Relaxed structures: TiMn2Se6

Hydrostatic pressure was applied to TiMn2Se6. The atoms and the lattice relaxed at each pressure.

TiMn2Se6 (P-3m1), spin-polarized, relaxed in r2SCAN+rVV10 (VASP):
{"group": "P-3m1", "cell": {"a": 3.558, "c": 17.616}, "sites": [["Mn", "2c", 0, 0, 0.3372], ["Se", "2d", "1/3", "2/3", 0.0863], ["Se", "2d", "1/3", "2/3", 0.4163], ["Se", "2d", "1/3", "2/3", 0.7419], ["Ti", "1a", 0, 0, 0]]}

TiMn2Se6 (P-3m1), at 1 GPa, spin-polarized, relaxed in r2SCAN+rVV10 (VASP):
{"group": "P-3m1", "cell": {"a": 3.547, "c": 17.185}, "sites": [["Mn", "2c", 0, 0, 0.3375], ["Se", "2d", "1/3", "2/3", 0.0883], ["Se", "2d", "1/3", "2/3", 0.4184], ["Se", "2d", "1/3", "2/3", 0.7435], ["Ti", "1a", 0, 0, 0]]}

TiMn2Se6 (P-3m1), at 1 GPa, spin-polarized, relaxed in rev-vdW-DF2 (VASP):
{"group": "P-3m1", "cell": {"a": 3.482, "c": 17.033}, "sites": [["Mn", "2c", 0, 0, 0.3371], ["Se", "2d", "1/3", "2/3", 0.0915], ["Se", "2d", "1/3", "2/3", 0.4198], ["Se", "2d", "1/3", "2/3", 0.7458], ["Ti", "1a", 0, 0, 0]]}

TiMn2Se6 (P-3m1), at 2 GPa, spin-polarized, relaxed in r2SCAN+rVV10 (VASP):
{"group": "P-3m1", "cell": {"a": 3.534, "c": 16.921}, "sites": [["Mn", "2c", 0, 0, 0.3373], ["Se", "2d", "1/3", "2/3", 0.0897], ["Se", "2d", "1/3", "2/3", 0.4194], ["Se", "2d", "1/3", "2/3", 0.7448], ["Ti", "1a", 0, 0, 0]]}

TiMn2Se6 (P-3m1), at 2 GPa, spin-polarized, relaxed in rev-vdW-DF2 (VASP):
{"group": "P-3m1", "cell": {"a": 3.465, "c": 16.823}, "sites": [["Mn", "2c", 0, 0, 0.3373], ["Se", "2d", "1/3", "2/3", 0.0927], ["Se", "2d", "1/3", "2/3", 0.4211], ["Se", "2d", "1/3", "2/3", 0.7466], ["Ti", "1a", 0, 0, 0]]}

TiMn2Se6 (P-3m1), at 3 GPa, spin-polarized, relaxed in r2SCAN+rVV10 (VASP):
{"group": "P-3m1", "cell": {"a": 3.52, "c": 16.736}, "sites": [["Mn", "2c", 0, 0, 0.3372], ["Se", "2d", "1/3", "2/3", 0.0908], ["Se", "2d", "1/3", "2/3", 0.4203], ["Se", "2d", "1/3", "2/3", 0.7459], ["Ti", "1a", 0, 0, 0]]}

TiMn2Se6 (P-3m1), at 3 GPa, spin-polarized, relaxed in rev-vdW-DF2 (VASP):
{"group": "P-3m1", "cell": {"a": 3.448, "c": 16.663}, "sites": [["Mn", "2c", 0, 0, 0.3374], ["Se", "2d", "1/3", "2/3", 0.0938], ["Se", "2d", "1/3", "2/3", 0.4221], ["Se", "2d", "1/3", "2/3", 0.7474], ["Ti", "1a", 0, 0, 0]]}

TiMn2Se6 (P-3m1), at 4 GPa, spin-polarized, relaxed in r2SCAN+rVV10 (VASP):
{"group": "P-3m1", "cell": {"a": 3.508, "c": 16.563}, "sites": [["Mn", "2c", 0, 0, 0.3377], ["Se", "2d", "1/3", "2/3", 0.0918], ["Se", "2d", "1/3", "2/3", 0.4215], ["Se", "2d", "1/3", "2/3", 0.7463], ["Ti", "1a", 0, 0, 0]]}

TiMn2Se6 (P-3m1), at 4 GPa, spin-polarized, relaxed in rev-vdW-DF2 (VASP):
{"group": "P-3m1", "cell": {"a": 3.432, "c": 16.542}, "sites": [["Mn", "2c", 0, 0, 0.3375], ["Se", "2d", "1/3", "2/3", 0.0946], ["Se", "2d", "1/3", "2/3", 0.4229], ["Se", "2d", "1/3", "2/3", 0.748], ["Ti", "1a", 0, 0, 0]]}
